Relaxed point defects in NSrF2KCa (R3m)

Each is one defect in a periodic cell, named by the atoms that it adds and removes. Nearby atoms may have rearranged, and its site needn't be the most stable one. Unless it was free, the lattice is the bulk crystal's, which may come from another functional.

K in place of one Sr atom (Ca8F16K9N8Sr7, charge -1), relaxed in r2SCAN:
48
Lattice="-9.3703 3.246 0 -1.8741 -9.7379 0 3.7481 -2.164 9.3965" pbc="T T T"
N -1.903 -9.719 0.034
N -5.63 -3.276 0.032
N -9.354 -3.219 0.028
N -1.844 -3.236 0.032
N -7.49 0.007 0.028
Sr -1.903 -7.562 1.446
Sr -3.753 -4.355 1.444
Sr -1.899 -1.057 1.45
Sr -7.493 -4.351 1.45
Sr -9.358 -1.074 1.471
Sr -5.604 -1.073 1.453
Sr -7.483 2.186 1.451
K -5.627 -7.573 1.71
F -9.362 -5.418 3.006
F -1.882 -5.412 3.013
F -7.512 -2.162 3.016
F -0.008 -2.171 3.016
F -3.736 -2.131 3.008
F -3.596 -8.725 3.09
F -5.603 -5.243 3.078
F -5.777 0.999 3.078
K -7.503 -6.479 4.702
K -3.729 -6.498 4.729
K -0.018 -6.533 4.709
K -5.596 -3.191 4.727
K -1.885 -3.227 4.721
K -3.737 0.017 4.717
K -1.838 -9.774 4.761
K -7.525 -0.016 4.776
F -5.639 -7.551 6.031
F -0.046 -4.381 6.042
F -7.468 -4.3 6.032
F 0.044 -10.824 6.115
F -1.874 -7.602 6.103
F -3.741 -4.327 6.077
F -5.6 -1.052 6.095
F -1.877 -1.077 6.096
Ca -5.667 -7.543 8.281
Ca 1.914 -7.542 8.278
Ca -0.004 -4.383 8.287
Ca -3.727 -4.329 8.32
Ca -5.613 -1.053 8.33
Ca -1.834 -1.053 8.349
Ca -0.061 -10.791 8.36
Ca -1.883 -7.639 8.354
N -3.862 -8.601 9.337
N 0.103 -8.593 9.338
N -0.017 -2.285 9.334

K in place of one Ca atom (Ca7F16K9N8Sr8, charge -1), relaxed in r2SCAN:
48
Lattice="-9.3703 3.246 0 -1.8741 -9.7379 0 3.7481 -2.164 9.3965" pbc="T T T"
N -5.63 -3.248 0.02
N -7.482 0.041 0.035
N -3.716 -6.503 0.065
N -1.91 -3.247 0.052
N -9.358 -3.066 0.12
N -0.146 -0.087 0.113
N -3.771 -0.033 0.089
N -7.341 -6.565 0.163
Sr -1.812 -7.611 1.398
Sr -7.538 -4.34 1.401
Sr -7.499 2.227 1.411
Sr -3.761 -4.342 1.486
Sr -5.658 -1.09 1.49
Sr -1.89 -1.1 1.535
Sr -9.365 -1.042 1.522
Sr -5.597 -7.587 1.593
F -3.656 -8.686 3.032
F -9.405 -5.361 2.992
F -5.621 -5.333 3.006
F -1.836 -5.345 3.034
F -3.791 -2.248 3.042
F -5.693 1.023 3.011
F -7.49 -2.154 3.063
F 0.01 -2.145 3.089
K -7.62 -6.437 4.625
K -3.623 -6.439 4.65
K -0.001 -6.481 4.747
K -3.752 -0.14 4.67
K -1.862 -9.731 4.753
K -5.653 -3.287 4.76
K -1.865 -3.226 4.785
K -7.478 0.015 4.767
F -5.628 -7.569 5.423
F 0.008 -10.814 6.13
F -1.863 -7.59 6.118
F -7.521 -4.356 6.107
F -3.751 -4.328 6.096
F 0.011 -4.326 6.101
F -5.626 -1.113 6.109
F -1.854 -1.047 6.125
K -5.615 -7.569 7.897
Ca -3.766 -4.288 8.342
Ca -0.008 -4.33 8.348
Ca -0.031 -10.845 8.377
Ca -1.85 -7.617 8.366
Ca 1.89 -7.556 8.354
Ca -5.656 -1.087 8.355
Ca -1.832 -1.06 8.376

Sr in place of one F atom (Ca8F15K8N8Sr9, charge +1), loosely relaxed in r2SCAN:
48
Lattice="-9.3703 3.246 0 -1.8741 -9.7379 0 3.7481 -2.164 9.3965" pbc="T T T"
N -3.789 -6.481 0.068
N -1.899 -3.251 0.061
N -5.6 -3.225 0.079
N -0.018 -0.057 0.097
N -7.463 0.024 0.051
N -3.745 0.004 0.083
N -7.479 -6.527 0.207
Sr -1.869 -7.588 1.363
Sr -7.502 -4.307 1.427
Sr -9.365 -1.102 1.37
Sr -3.785 -4.32 1.539
Sr -1.865 -1.085 1.526
Sr -5.58 -1.044 1.545
Sr -5.595 -7.584 1.575
Sr -7.527 2.078 1.576
F -3.631 -8.676 2.94
F -1.744 -5.421 2.882
F -9.461 -5.291 2.923
F -7.552 -2.152 2.938
F 0.013 -2.255 3
F -3.719 -2.17 3.019
F -5.693 0.985 3.046
F -5.664 -5.325 3.104
K -7.838 -6.587 4.497
K -3.356 -6.629 4.536
K -5.643 -3.081 4.538
K 0.044 -6.444 4.672
K -1.802 -3.285 4.674
K -2.004 -9.753 4.807
K -7.548 -0.031 4.815
K -3.763 -0.028 4.869
F -7.527 -4.389 5.998
F -3.698 -4.382 5.984
F -0.14 -10.83 6.106
F -1.633 -7.597 6.143
F -0.041 -4.389 6.143
F -1.896 -1.266 6.149
F -5.702 -1.187 6.115
Sr -5.606 -5.569 6.579
Ca -0.012 -10.844 8.331
Ca 1.61 -7.431 8.321
Ca -3.492 -4.172 8.323
Ca -5.639 -1.097 8.329
Ca -1.929 -7.579 8.356
Ca 0.025 -4.288 8.361
Ca -1.824 -1.053 8.369
Ca -5.599 -7.894 8.464
N -5.617 -5.427 8.993

Sr in place of one F atom (Ca8F15K8N8Sr9, charge +3), loosely relaxed in r2SCAN:
48
Lattice="-9.3703 3.246 0 -1.8741 -9.7379 0 3.7481 -2.164 9.3965" pbc="T T T"
N -9.379 -3.172 0.026
N -5.622 -3.228 0.03
N -7.521 -0.005 0.027
N -3.782 0.004 0.029
N -7.392 -6.583 0.117
Ca -9.279 -5.41 0.094
Sr -1.852 -1.075 1.341
Sr -3.699 -4.271 1.432
Sr -5.63 -7.562 1.501
Sr -2.118 -7.421 1.486
Sr -9.415 -1.116 1.473
Sr -5.545 -1.088 1.454
Sr -7.223 -4.129 1.581
Sr -7.468 1.837 1.558
F -9.502 -5.432 2.518
F -3.701 -2.218 2.919
F -3.703 -8.621 2.974
F -1.88 -5.433 2.985
F -5.55 -5.338 3.036
F 0 -2.145 2.953
F -5.581 1.035 3.044
F -7.429 -2.183 3.089
K -7.727 -6.334 4.072
K -3.499 -0.205 4.435
K -1.833 -9.758 4.668
K 0.034 -6.587 4.748
K -3.666 -6.387 4.72
K -1.781 -3.285 4.734
K -7.5 -0.026 4.698
K -5.603 -3.207 4.857
F 0.269 -10.736 5.987
F -1.886 -7.625 6.042
F 0.115 -4.448 6.04
F -7.123 -5.097 6.134
F -3.711 -4.265 6.076
F -1.778 -1.06 6.065
F -5.336 -0.287 6.139
Sr -6.933 -7.72 6.888
Ca -0.303 -10.712 8.26
Ca 1.88 -7.599 8.276
Ca -1.927 -7.549 8.286
Ca -3.751 -4.33 8.293
Ca -0.023 -4.325 8.254
Ca -5.607 -1.121 8.259
Ca -1.907 -1.082 8.287
N -7.579 -8.55 9.049
N 1.892 -5.395 9.319
N -0.048 -8.623 9.369

Sr in place of one F atom (Ca8F15K8N8Sr9, charge -3, atomic moments summing to 0.8 μB), loosely relaxed in r2SCAN:
48
Lattice="-9.3703 3.246 0 -1.8741 -9.7379 0 3.7481 -2.164 9.3965" pbc="T T T"
N -3.716 -0.003 0.028
N -0.007 -0.154 0.055
N -7.403 0.021 0.079
N -7.489 -6.583 0.237
N -3.773 -6.481 0.212
N -5.593 -3.214 0.163
Sr -9.416 -1.182 1.214
Sr -1.808 -7.598 1.28
Sr -1.845 -1.142 1.436
Sr -7.504 -4.351 1.494
Sr -3.732 -4.307 1.516
Sr -5.566 -1.048 1.52
Sr -7.55 2.053 1.538
Sr -5.6 -7.586 1.555
F -1.586 -5.513 2.833
F -3.524 -8.821 2.903
F -5.669 -5.27 2.891
F -0.041 -2.338 2.886
F -7.593 -2.147 2.923
F -9.524 -5.379 3.012
F -3.692 -2.031 2.969
F -5.733 0.96 3.017
K -3.574 -6.528 4.156
K -5.594 -2.932 4.613
K -7.6 -0.023 4.575
K -7.935 -6.714 4.683
K 0.013 -6.525 4.665
K -1.644 -3.371 4.77
K -3.619 -0.015 4.793
K -1.988 -9.414 5.005
F -7.34 -4.437 5.667
F -5.712 -0.789 5.971
F 0.321 -4.531 6.122
F -1.743 -1.264 6.079
F 1.433 -1.309 6.076
F -0.472 -7.953 6.698
Sr -5.459 -5.618 6.654
F -5.508 -3.303 7.233
Ca 1.464 -7.5 8.05
Ca -5.626 -1.215 8.171
Ca 0.045 -10.815 8.253
Ca -1.971 -7.518 8.344
Ca -0.032 -4.309 8.311
Ca -3.54 -4.207 8.343
Ca -1.807 -1.071 8.326
Ca -5.589 -7.932 8.401
N -5.487 -5.576 9.211
N 1.788 -5.45 9.358

Sr in place of one F atom (Ca8F15K8N8Sr9, charge +2, atomic moments summing to 0.3 μB), loosely relaxed in r2SCAN:
48
Lattice="-9.3703 3.246 0 -1.8741 -9.7379 0 3.7481 -2.164 9.3965" pbc="T T T"
N -3.732 -6.486 0.047
N -1.83 -3.263 0.013
N -9.309 -3.195 0.076
N -5.589 -3.211 0.06
N -7.462 0.017 0.094
N -3.754 0.031 0.076
N -7.425 -6.461 0.159
Sr -1.816 -1.078 1.331
Sr -1.856 -7.542 1.414
Sr -7.497 2.187 1.416
Sr -3.694 -4.313 1.491
Sr -9.354 -1.109 1.532
Sr -5.58 -1.068 1.517
Sr -5.592 -7.533 1.575
Sr -7.392 -4.231 1.563
F -3.614 -8.683 2.899
F -9.473 -5.381 2.904
F -3.623 -2.192 2.915
F -0.017 -2.067 2.932
F -1.841 -5.452 2.981
F -5.539 -5.352 3.024
F -7.472 -2.171 3.049
F -5.618 1.131 3.189
K -7.584 -6.177 4.436
K -3.454 -0.172 4.445
K -7.662 -0.05 4.547
K -1.879 -9.701 4.713
K -5.564 -3.251 4.736
K -3.661 -6.456 4.768
K -0.046 -6.482 4.785
K -1.852 -3.253 4.76
F 0.059 -10.769 6.005
F -5.524 -1.017 5.979
F -7.471 -4.292 6.076
F -3.719 -4.289 6.125
F 0.033 -4.312 6.095
F -1.828 -1.074 6.129
F -1.856 -7.618 6.151
Sr -5.414 1.215 6.523
Ca -0.225 -10.682 8.33
Ca 1.894 -7.587 8.306
Ca 0.02 -4.321 8.316
Ca -5.578 -1.354 8.303
Ca -1.819 -7.526 8.374
Ca -3.672 -4.292 8.353
Ca -1.869 -1.043 8.359
Ca -5.299 -7.404 8.455
N -5.552 1.101 8.899

Sr in place of one F atom (Ca8F15K8N8Sr9, charge +4, atomic moments summing to 0.7 μB), relaxed in r2SCAN:
48
Lattice="-9.3703 3.246 0 -1.8741 -9.7379 0 3.7481 -2.164 9.3965" pbc="T T T"
N -5.63 -3.227 0.035
N -7.525 -0.013 0.036
N -3.788 0.011 0.038
N -7.386 -6.597 0.088
N -9.389 -3.136 0.054
Sr -1.843 -1.067 1.354
Sr -5.615 -7.567 1.539
Sr -2.088 -7.463 1.48
Sr -3.695 -4.278 1.455
Sr -9.406 -1.083 1.511
Sr -5.56 -1.073 1.482
Sr -7.494 1.894 1.526
Sr -7.197 -4.1 1.644
F -9.42 -5.382 2.419
F -3.695 -2.21 2.896
F -0.01 -2.134 2.927
F -3.715 -8.629 2.952
F -5.568 -5.365 3.036
F -1.88 -5.438 2.966
F -5.6 1.079 3.035
F -7.436 -2.165 3.1
K -7.786 -6.302 4.103
K -3.526 -0.211 4.434
K -1.864 -9.763 4.692
K -0.035 -6.534 4.701
K -3.68 -6.381 4.725
K -1.791 -3.277 4.744
K -7.535 -0.023 4.695
K -5.611 -3.213 4.914
F 0.222 -10.757 6.005
F -1.883 -7.619 6.047
F 0.099 -4.452 6.062
F -3.696 -4.269 6.094
F -1.819 -1.052 6.07
F -5.381 -0.364 6.12
F -7.004 -5.267 6.218
Sr -6.96 -7.803 6.802
Ca -0.291 -10.711 8.28
Ca 1.853 -7.596 8.261
Ca -1.881 -7.513 8.277
Ca -3.725 -4.316 8.298
Ca -0.014 -4.338 8.266
Ca -5.605 -1.138 8.26
Ca -1.919 -1.132 8.276
N -7.498 -8.532 9.036
N 1.9 -5.409 9.337
N -0.055 -8.621 9.376
Ca -5.427 -7.495 9.354

Sr in place of one F atom (Ca8F15K8N8Sr9, charge -2, atomic moments summing to 0.3 μB), loosely relaxed in r2SCAN:
48
Lattice="-9.3703 3.246 0 -1.8741 -9.7379 0 3.7481 -2.164 9.3965" pbc="T T T"
N -3.722 -0.019 0.026
N -0.004 -0.15 0.057
N -7.403 0.02 0.089
N -7.478 -6.575 0.209
N -3.76 -6.494 0.176
N -5.596 -3.22 0.162
Sr -9.41 -1.181 1.224
Sr -1.808 -7.614 1.275
Sr -1.842 -1.13 1.435
Sr -5.582 -7.6 1.513
Sr -7.505 -4.35 1.475
Sr -3.753 -4.326 1.505
Sr -5.574 -1.066 1.533
Sr -7.542 2.061 1.532
F -1.624 -5.487 2.838
F -3.585 -8.799 2.919
F -0.03 -2.332 2.889
F -7.568 -2.161 2.927
F -9.504 -5.368 2.994
F -5.676 -5.347 2.996
F -3.681 -2.112 2.988
F -5.661 0.985 3.011
K -3.568 -6.528 4.174
K -5.578 -2.945 4.638
K -7.567 -0.027 4.589
K -7.923 -6.712 4.66
K 0.025 -6.503 4.655
K -1.65 -3.342 4.785
K -3.619 0.003 4.779
K -1.977 -9.425 4.98
F -7.339 -4.457 5.663
F -5.666 -0.797 5.984
F 0.298 -4.506 6.114
F 1.445 -1.298 6.058
F -1.785 -1.213 6.096
F -0.488 -7.908 6.678
Sr -5.47 -5.587 6.651
F -5.542 -3.293 7.249
Ca 1.459 -7.478 8.05
Ca 0.052 -10.836 8.239
Ca -5.645 -1.218 8.188
Ca -1.971 -7.514 8.332
Ca -0.032 -4.321 8.304
Ca -1.804 -1.071 8.341
Ca -5.597 -7.935 8.38
Ca -3.554 -4.206 8.352
N -5.508 -5.584 9.197
N 1.776 -5.462 9.379

Sr in place of one N atom (Ca8F16K8N7Sr9, charge +3), loosely relaxed in r2SCAN:
48
Lattice="-9.3703 3.246 0 -1.8741 -9.7379 0 3.7481 -2.164 9.3965" pbc="T T T"
N -7.287 -6.575 0.057
N -9.319 -3.299 0.078
N -1.877 -3.331 0.088
N -5.581 -3.222 0.19
N -7.536 -0.094 0.226
Sr -1.891 -7.561 1.44
Sr -1.92 -1.114 1.391
Sr -7.424 2.089 1.549
Sr -5.55 -7.613 1.601
Sr -3.695 -4.337 1.598
Sr -5.567 -1.103 1.627
Sr -7.422 -4.309 1.67
Sr -9.382 -1.171 1.669
F -3.704 -8.706 2.95
F -9.378 -5.431 2.931
F -3.628 -2.142 3.05
F -0.031 -2.115 2.951
F -1.897 -5.527 3.062
F -5.549 -5.417 3.084
F -7.491 -2.223 3.106
F -5.585 1.101 3.1
K -1.89 -9.653 4.54
K -7.505 -6.341 4.621
K -7.616 -0.035 4.598
K -5.566 -3.146 4.791
K -3.493 -0.071 4.799
K -0.06 -6.578 4.885
K -3.747 -6.436 4.885
K -1.811 -3.179 4.881
F -0.135 -10.718 6.019
F 0.057 -4.364 6.129
F -7.397 -4.291 6.123
F -5.886 -7.67 6.211
F -5.627 -0.791 6.203
F -1.959 -7.743 6.265
F -3.746 -4.194 6.251
F -1.479 -0.998 6.319
Sr -5.985 1.289 7.29
Ca -1.278 -10.197 7.957
Ca 1.865 -7.705 8.333
Ca -5.015 -7.4 8.306
Ca -5.604 -1.782 8.285
Ca 0.021 -4.341 8.351
Ca -2.127 -1.148 8.442
Ca -1.752 -7.39 8.457
Ca -3.645 -4.361 8.483
N 0.002 -8.751 9.35
N -0.056 -2.171 9.39

Sr in place of one N atom (Ca8F16K8N7Sr9, charge +5), loosely relaxed in r2SCAN:
48
Lattice="-9.3703 3.246 0 -1.8741 -9.7379 0 3.7481 -2.164 9.3965" pbc="T T T"
N -7.467 -6.536 0.018
N -1.985 -3.345 0.031
N -3.882 -0.07 0.033
N -7.743 0.072 0.004
N -5.685 -3.297 0.116
Sr -2.018 -1.177 1.436
Sr -5.566 -7.666 1.585
Sr -1.852 -7.44 1.597
Sr -7.494 -4.325 1.645
Sr -3.763 -4.317 1.585
Sr -5.622 -1.114 1.585
Sr -9.428 -1.02 1.599
Sr -7.349 2.104 1.614
F -3.626 -8.749 2.912
F -9.406 -5.441 2.924
F -0.025 -2.008 2.88
F -5.596 -5.426 3.024
F -1.916 -5.443 3.025
F -7.54 -2.159 3.001
F -3.68 -2.129 2.977
F -5.613 1.068 3.022
K -1.757 -9.667 4.629
K -5.526 -3.111 4.617
K -7.554 -0.014 4.656
K -3.754 -6.43 4.753
K -7.422 -6.217 4.797
K -3.444 -0.048 4.794
K -0.019 -6.508 4.93
K -1.872 -3.201 4.901
F 0.04 -4.299 6.104
F 0.242 -10.876 6.214
F -3.89 -4.285 6.246
F -5.553 -0.78 6.25
F -5.856 -7.704 6.294
F -2.071 -7.644 6.281
F -7.201 -3.875 6.317
F -1.296 -1.055 6.347
Sr -5.683 1.11 7.618
Ca -1.222 -10.452 7.892
Ca -5.872 -2.299 7.905
Ca -4.606 -7.057 8.046
Ca -0.059 -4.367 8.303
Ca 1.769 -7.875 8.361
Ca -2.2 -1.07 8.363
Ca -1.703 -7.519 8.464
Ca -3.618 -4.247 8.45
N -0.026 -8.955 9.354
N -5.612 -5.446 9.394

Sr in place of one N atom (Ca8F16K8N7Sr9, charge +4, atomic moments summing to 0.3 μB), loosely relaxed in r2SCAN:
48
Lattice="-9.3703 3.246 0 -1.8741 -9.7379 0 3.7481 -2.164 9.3965" pbc="T T T"
N -7.415 -6.527 0.008
N -3.819 -6.486 0.043
N -9.356 -3.175 0.02
N -7.519 -0.066 0.058
N -5.555 -3.205 0.216
Sr -1.896 -7.447 1.539
Sr -1.94 -1.124 1.463
Sr -7.395 2.086 1.521
Sr -5.563 -7.59 1.591
Sr -3.68 -4.29 1.567
Sr -9.365 -1.049 1.583
Sr -5.537 -1.048 1.561
Sr -7.456 -4.319 1.688
F -9.361 -5.419 2.91
F 0.002 -2.076 2.887
F -3.678 -8.652 2.962
F -1.859 -5.439 3.046
F -7.46 -2.148 2.979
F -3.61 -2.081 2.995
F -5.594 1.13 3.001
F -5.533 -5.425 3.054
K -1.783 -9.691 4.531
K -7.518 0.012 4.51
K -5.498 -3.164 4.567
K -7.448 -6.363 4.803
K -3.586 -0.005 4.833
K 0.096 -6.482 4.884
K -3.611 -6.408 4.875
K -1.787 -3.146 4.884
F 0.007 -10.835 6.149
F 0.17 -4.237 6.108
F -7.166 -4.102 6.211
F -5.648 -1.023 6.171
F -1.489 -0.912 6.232
F -1.744 -7.777 6.276
F -3.812 -4.118 6.274
F -6.396 -8.001 6.525
Sr -6.435 0.661 7.649
Ca -1.207 -10.085 7.897
Ca -5.591 -2.426 7.937
Ca 1.747 -7.758 8.336
Ca -5.281 -7.381 8.332
Ca 0 -4.333 8.317
Ca -2.08 -1.122 8.34
Ca -1.849 -7.367 8.472
Ca -3.568 -4.41 8.477
N 1.947 -5.356 9.314
N 0.104 -2.127 9.29

Sr in place of one K atom (Ca8F16K7N8Sr9, charge +1), relaxed in r2SCAN:
48
Lattice="-9.3703 3.246 0 -1.8741 -9.7379 0 3.7481 -2.164 9.3965" pbc="T T T"
N -1.877 -9.725 0.007
N -7.477 -6.49 0.034
N -3.752 -6.499 0.021
N -5.627 -3.255 0.018
N -1.866 -3.242 0.048
N -7.484 0.01 0.032
N -3.75 0.013 0.019
N -9.369 -3.242 0.051
Sr -1.884 -1.078 1.449
Sr -7.488 2.163 1.449
Sr -5.636 -7.563 1.463
Sr -1.877 -7.566 1.455
Sr -7.47 -4.309 1.465
Sr -3.746 -4.325 1.477
Sr -9.366 -1.105 1.469
Sr -5.619 -1.079 1.481
F -5.623 -5.424 2.999
F -1.867 -5.409 3.005
F -7.5 -2.16 3.003
F -3.741 -2.155 2.995
F -5.615 1.084 3.002
F -3.554 -8.761 3.173
F -9.548 -5.514 3.169
F 0.009 -1.942 3.163
Sr -1.86 -9.739 4.725
K -7.445 -6.509 4.74
K -3.747 -6.458 4.74
K 0.01 -6.45 4.739
K -5.629 -3.266 4.734
K -1.901 -3.257 4.72
K -7.464 -0.033 4.742
K -3.771 -0.022 4.732
F -0.136 -10.737 6.003
F -1.866 -7.755 6.008
F -1.708 -0.997 6.008
F -5.586 -7.602 6.081
F -7.522 -4.347 6.077
F -3.739 -4.317 6.091
F -0.014 -4.297 6.079
F -5.608 -1.109 6.088
Ca -0.007 -10.814 8.301
Ca -5.609 -7.569 8.313
Ca -1.862 -7.576 8.305
Ca 1.876 -7.561 8.308
Ca -3.751 -4.319 8.316
Ca 0.001 -4.331 8.311
Ca -5.618 -1.086 8.314
Ca -1.866 -1.076 8.303

Ca in place of one F atom (Ca9F15K8N8Sr8, charge +1), loosely relaxed in r2SCAN:
48
Lattice="-9.3703 3.246 0 -1.8741 -9.7379 0 3.7481 -2.164 9.3965" pbc="T T T"
N -5.642 -3.229 0.024
N -1.851 -3.208 0.013
N -7.503 -0.003 0.022
N -3.755 -0.022 0.02
N -7.534 -6.488 0.055
N -9.35 -3.241 0.057
N -0.009 -0.013 0.056
Sr -5.648 -7.592 1.362
Sr -1.894 -7.564 1.402
Sr -3.748 -4.297 1.363
Sr -7.52 -4.298 1.549
Sr -5.613 -1.077 1.472
Sr -1.889 -1.13 1.51
Sr -9.335 -1.044 1.507
Sr -7.499 2.151 1.506
F -3.864 -8.606 2.882
F -5.448 -5.451 2.858
F -1.98 -5.362 2.868
F -3.755 -2.228 2.946
F -5.516 1.037 2.923
F -0.08 -2.262 3.008
F -7.436 -2.063 2.975
K -2.184 -9.876 4.553
K -7.108 -6.641 4.556
K -3.69 -6.531 4.638
K -0.022 -6.108 4.556
K -5.611 -3.256 4.658
K -1.994 -3.302 4.734
K -3.799 -0.067 4.71
K -7.451 0.078 4.67
F 0.092 -10.768 6.064
F -5.437 -7.687 6.127
F -1.83 -7.552 6.068
F -3.843 -4.436 6.083
F -7.483 -4.322 6.068
F 0.018 -4.113 6.085
F -1.99 -1.169 6.094
F -5.68 -1.117 6.07
Ca 0.026 -8.632 6.437
Ca -0.006 -11.063 8.317
Ca -5.636 -7.582 8.339
Ca -2.104 -7.451 8.325
Ca 2.093 -7.44 8.33
Ca -3.741 -4.304 8.311
Ca -0.017 -4.323 8.29
Ca -5.583 -1.074 8.306
Ca -1.906 -1.097 8.3
N -0.009 -8.648 8.778

Ca in place of one F atom (Ca9F15K8N8Sr8, charge +3), loosely relaxed in r2SCAN:
48
Lattice="-9.3703 3.246 0 -1.8741 -9.7379 0 3.7481 -2.164 9.3965" pbc="T T T"
N -3.739 -6.396 0.049
N -1.872 -3.211 0.011
N -9.373 -3.129 0.029
N -7.467 -6.372 0.102
N -5.616 -3.135 0.062
N -7.492 0.082 0.111
N -3.786 0.104 0.073
Sr -1.879 -7.509 1.426
Sr -1.865 -1.001 1.358
Sr -7.533 2.276 1.388
Sr -7.448 -4.178 1.522
Sr -3.743 -4.232 1.52
Sr -5.611 -0.977 1.524
Sr -5.644 -7.458 1.555
Sr -9.37 -1.039 1.555
F -3.649 -8.596 2.909
F -0.057 -2.003 2.911
F -1.872 -5.391 2.991
F -9.437 -5.31 2.959
F -3.648 -2.074 2.961
F -5.598 -5.26 3.054
F -7.523 -2.15 3.091
F -5.64 1.23 3.15
K -7.531 -6.22 4.477
K -3.518 0.023 4.527
K -7.698 0.059 4.509
K -5.506 -3.073 4.627
K -1.899 -9.68 4.716
K -0.115 -6.427 4.693
K -3.693 -6.426 4.757
K -1.908 -3.206 4.83
F 0.119 -10.686 6.03
F -5.75 -7.464 6.006
F -5.628 -0.929 6.004
F -1.832 -7.567 6.134
F -3.893 -4.264 6.13
F 0.062 -4.324 6.072
F -1.872 -1.002 6.131
Ca -5.626 1.143 6.66
Ca -0.269 -10.593 8.341
Ca -5.357 -7.338 8.329
Ca -0.017 -4.248 8.308
Ca -5.599 -1.303 8.332
Ca 1.854 -7.506 8.42
Ca -1.846 -7.442 8.365
Ca -3.704 -4.216 8.364
Ca -1.902 -0.968 8.357
N -7.484 -8.577 8.893

Ca in place of one F atom (Ca9F15K8N8Sr8, charge -1, atomic moments summing to 0.6 μB), loosely relaxed in r2SCAN:
48
Lattice="-9.3703 3.246 0 -1.8741 -9.7379 0 3.7481 -2.164 9.3965" pbc="T T T"
N -1.895 -3.238 0.004
N -3.824 -6.422 0.126
N -5.553 -3.173 0.107
N -7.436 0.019 0.054
N -3.735 0.043 0.069
N -7.507 -6.518 0.237
N 0.003 -0.061 0.153
Sr -9.371 -1.084 1.324
Sr -1.87 -7.562 1.357
Sr -7.506 -4.292 1.397
Sr -3.782 -4.29 1.521
Sr -1.863 -1.061 1.493
Sr -5.564 -1.006 1.529
Sr -5.602 -7.53 1.595
Sr -7.525 2.098 1.582
F -1.709 -5.446 2.929
F -9.446 -5.298 2.945
F -7.563 -2.134 2.901
F -3.618 -8.635 2.959
F -5.7 -5.253 2.953
F -0.037 -2.244 3.014
F -3.669 -2.119 3.02
F -5.732 1.001 3.096
K -5.613 -3.086 4.427
K 0.171 -6.501 4.643
K -7.944 -6.597 4.733
K -1.876 -3.356 4.651
K -7.625 -0.111 4.73
K -2.057 -9.812 4.754
K -3.205 -6.655 4.75
K -3.804 -0.027 4.927
F -7.245 -4.253 5.986
F -3.948 -4.221 5.982
F -0.117 -4.482 6.113
F -1.885 -1.372 6.117
F 1.488 -1.312 6.123
F -5.816 -1.232 6.073
F -1.268 -7.842 6.179
Ca -5.587 -5.577 6.77
Ca 0.048 -10.765 8.298
Ca -1.984 -7.545 8.312
Ca 1.579 -7.478 8.266
Ca 0.037 -4.257 8.339
Ca -3.476 -4.204 8.303
Ca -5.591 -1.074 8.289
Ca -1.841 -1.007 8.334
Ca -5.616 -7.875 8.396
N -5.607 -5.326 9.084

Ca in place of one F atom (Ca9F15K8N8Sr8, charge -3, atomic moments summing to 0.7 μB), loosely relaxed in r2SCAN:
48
Lattice="-9.3703 3.246 0 -1.8741 -9.7379 0 3.7481 -2.164 9.3965" pbc="T T T"
N -1.845 -3.33 0.036
N -9.251 -3.183 0.137
N -7.487 -0.02 0.123
N -3.776 0.058 0.126
N -7.401 -6.408 0.184
Sr -1.87 -7.568 1.299
Sr -1.837 -1.068 1.344
Sr -3.703 -4.319 1.397
Sr -7.544 2.224 1.358
Sr -7.371 -4.229 1.525
Sr -9.355 -1.096 1.483
Sr -5.585 -1.005 1.546
Sr -5.648 -7.566 1.568
F -5.943 1.255 2.827
F -3.384 -8.783 2.895
F -9.394 -5.362 2.886
F -1.887 -5.448 2.94
F -3.529 -2.254 2.898
F -5.482 -5.255 2.972
F -7.522 -2.17 3.021
F -0.054 -2.077 2.96
K -0.053 -6.52 4.543
K -7.382 -6.227 4.5
K -1.655 -9.734 4.643
K -1.815 -3.31 4.627
K -7.677 -0.064 4.663
K -3.65 -6.586 4.778
K -5.472 -3.243 4.81
K -3.01 -0.36 4.754
F 0.264 -10.722 5.891
F -0.18 -4.545 6.007
F -3.503 -4.402 6.047
F -7.591 -4.112 5.958
F -1.645 -7.688 6.077
F -1.05 -1.475 6.264
Ca -5.401 1.094 6.662
F 1.972 -3.228 7.228
Ca -0.19 -10.781 8.227
Ca 1.945 -7.689 8.169
Ca 0.101 -4.254 8.21
Ca -1.861 -7.539 8.302
Ca -3.68 -4.269 8.29
Ca -5.636 -1.27 8.307
Ca -1.954 -0.996 8.296
Ca -5.345 -7.405 8.381
N -7.438 -8.599 9.176
N -0.016 -8.647 9.383
N -1.823 -5.362 9.394

Ca in place of one F atom (Ca9F15K8N8Sr8, charge +2, atomic moments summing to 0.4 μB), loosely relaxed in r2SCAN:
48
Lattice="-9.3703 3.246 0 -1.8741 -9.7379 0 3.7481 -2.164 9.3965" pbc="T T T"
N -1.88 -3.204 0.035
N -7.468 -6.379 0.086
N -3.761 -6.396 0.086
N -9.347 -3.138 0.072
N -5.622 -3.143 0.068
N -7.499 0.082 0.086
N -3.778 0.113 0.06
Sr -1.882 -7.483 1.441
Sr -1.875 -1.008 1.361
Sr -7.516 2.271 1.395
Sr -3.735 -4.231 1.536
Sr -5.603 -0.977 1.515
Sr -5.655 -7.46 1.577
Sr -7.457 -4.195 1.555
Sr -9.379 -1.04 1.551
F -3.649 -8.609 2.907
F -9.453 -5.329 2.94
F -0.041 -1.99 2.906
F -1.856 -5.378 2.991
F -5.599 -5.28 3.037
F -7.501 -2.129 3.042
F -3.678 -2.076 2.954
F -5.647 1.21 3.128
K -7.543 -6.208 4.503
K -7.679 0.021 4.487
K -3.516 0.004 4.498
K -1.881 -9.663 4.709
K -3.715 -6.393 4.713
K -5.548 -3.12 4.719
K -0.11 -6.411 4.795
K -1.887 -3.161 4.752
F 0.051 -10.804 6.026
F -5.676 -7.55 6.007
F -5.58 -0.872 6.002
F -1.957 -7.561 6.142
F -3.753 -4.25 6.114
F 0.019 -4.212 6.08
F -1.863 -0.992 6.116
Ca -5.618 1.192 6.665
Ca -0.265 -10.568 8.344
Ca -5.354 -7.322 8.338
Ca -3.704 -4.221 8.349
Ca -0.022 -4.248 8.31
Ca -5.623 -1.325 8.319
Ca -1.901 -0.982 8.341
Ca 1.86 -7.529 8.389
Ca -1.841 -7.444 8.365
N -7.489 -8.582 8.905
